Relaxed surfaces of AlAgZn2Te4 (P-42m)

Miller indices refer to the conventional cell with roughly a = 6.2 Å, c = 6.1 Å. A slab's termination, or an adsorbate's site, needn't be the most stable one. Unless it was free, the lattice is the bulk crystal's, which may come from another functional.

A (001) slab (3 Ag, 3 Al, 12 Te and 6 Zn atoms), relaxed in r2SCAN+rVV10:
24
Lattice="6.1859 0 0 0 6.1859 0 0 0 32.6924" pbc="T T F"
Te 4.604 1.22 8.607
Te 1.582 4.966 8.607
Zn 0 3.093 8.73
Ag 3.093 3.093 10.022
Al 0 0 10.336
Te 1.542 1.577 11.796
Te 4.644 4.609 11.796
Zn 3.093 0 13.271
Zn 0 3.093 13.322
Te 4.671 1.495 14.791
Te 1.514 4.691 14.791
Al 0 0 16.346
Ag 3.093 3.093 16.346
Te 1.495 1.514 17.902
Te 4.691 4.671 17.902
Zn 3.093 0 19.371
Zn 0 3.093 19.421
Te 4.609 1.542 20.896
Te 1.577 4.644 20.896
Al 0 0 22.356
Ag 3.093 3.093 22.67
Zn 3.093 0 23.963
Te 1.22 1.582 24.085
Te 4.966 4.604 24.085

A (001) slab (3 Ag, 3 Al, 12 Te and 6 Zn atoms), relaxed in r2SCAN+rVV10 with the first 12 atoms held:
24
Lattice="6.1859 0 0 0 6.1859 0 0 0 31.1386" pbc="T T F"
Al 0 0 11.744
Ag 3.093 3.093 11.744
Te 1.511 1.511 13.297
Te 4.675 4.675 13.297
Zn 3.093 0 14.792
Zn 0 3.093 14.792
Te 4.675 1.511 16.287
Te 1.511 4.675 16.287
Al 0 0 17.841
Ag 3.093 3.093 17.841
Te 1.511 1.511 19.395
Te 4.675 4.675 19.395
Te 2.092 2.092 7.214
Te 4.094 4.094 7.214
Zn 3.093 0 8.671
Zn 0 3.093 8.671
Te 4.73 1.456 10.176
Te 1.456 4.73 10.176
Zn 3.093 0 20.898
Zn 0 3.093 20.898
Te 4.828 1.358 22.419
Te 1.358 4.828 22.419
Ag 3.093 3.093 23.199
Al 0 0 24.498

A (110) slab (3 Ag, 3 Al, 12 Te and 6 Zn atoms), relaxed in r2SCAN+rVV10 with the first 8 atoms held:
24
Lattice="6.0975 0 0 0 8.7482 0 0 0 25.386" pbc="T T F"
Zn 3.049 2.187 11.625
Te 1.554 4.374 11.574
Zn 3.049 6.561 11.625
Te 1.554 0 11.676
Al 0 0 13.812
Te 4.544 2.136 13.812
Ag 0 4.374 13.812
Te 4.544 6.612 13.812
Te 1.715 0 6.755
Te 1.332 4.374 7.24
Zn 2.605 2.138 7.84
Zn 2.605 6.611 7.84
Ag 0.368 0 9.136
Te 4.618 2.149 9.493
Al 6.036 4.374 9.459
Te 4.618 6.599 9.493
Te 1.562 0 15.937
Te 1.63 4.374 16.014
Zn 3.116 2.132 16.058
Zn 3.116 6.616 16.058
Al 5.633 4.374 17.508
Ag 5.6 0 17.654
Te 4.394 2.307 18.346
Te 4.394 6.441 18.346

A (101) slab (3 Ag, 3 Al, 12 Te and 6 Zn atoms), relaxed in r2SCAN+rVV10 with the first 8 atoms held:
24
Lattice="6.1859 0 0 0 8.6859 0 0 0 25.3066" pbc="T T F"
Te 4.675 6.394 11.542
Te 4.675 2.041 11.635
Zn 0 4.218 11.589
Al 0 8.561 11.589
Zn 3.093 2.015 13.76
Te 1.511 4.14 13.764
Ag 3.093 6.358 13.76
Te 1.511 8.576 13.756
Te 4.83 1.947 6.7
Te 4.48 6.287 7.165
Zn 5.795 8.472 7.822
Al 5.594 4.052 7.998
Ag 3.548 2.194 9.127
Te 1.564 4.2 9.432
Zn 3.039 6.451 9.439
Te 1.601 8.668 9.444
Te 4.706 1.97 15.831
Te 4.72 6.347 15.94
Al 0.003 4.148 15.989
Zn 0.1 8.521 16.098
Ag 2.619 1.958 17.523
Zn 2.609 6.328 17.467
Te 1.315 4.218 18.194
Te 1.395 8.397 18.302

A (100) slab (3 Ag, 3 Al, 12 Te and 6 Zn atoms), relaxed in r2SCAN+rVV10 with the first 14 atoms held:
24
Lattice="6.0975 0 0 0 6.1859 0 0 0 32.9578" pbc="T T F"
Te 4.544 1.511 11.804
Te 1.554 4.675 11.804
Zn 3.049 0 13.386
Ag 0 3.093 13.386
Te 1.554 1.511 14.968
Te 4.544 4.675 14.968
Al 0 0 16.479
Zn 3.049 3.093 16.479
Te 4.544 1.511 17.989
Te 1.554 4.675 17.989
Zn 3.049 0 19.572
Ag 0 3.093 19.572
Te 1.554 1.511 21.154
Te 4.544 4.675 21.154
Te 1.37 1.63 8.704
Te 4.727 4.556 8.704
Zn 3.049 0 9.757
Zn 3.049 3.093 10.216
Al 0 0 10.269
Al 0 0 22.713
Zn 3.049 3.093 22.764
Te 4.348 1.269 24.225
Te 1.75 4.917 24.225
Ag 0 3.093 24.735
